Relaxed crystal structures

SrSCl (Cmce), relaxed in r2SCAN+rVV10:
{"group": "Cmce", "cell": {"a": 14.599, "b": 6.517, "c": 6.51}, "sites": [["Sr", "8d", 0.1281, 0, 0], ["S", "8f", 0, 0.1159, 0.3841], ["Cl", "8e", 0.25, 0.2581, 0.25]]}
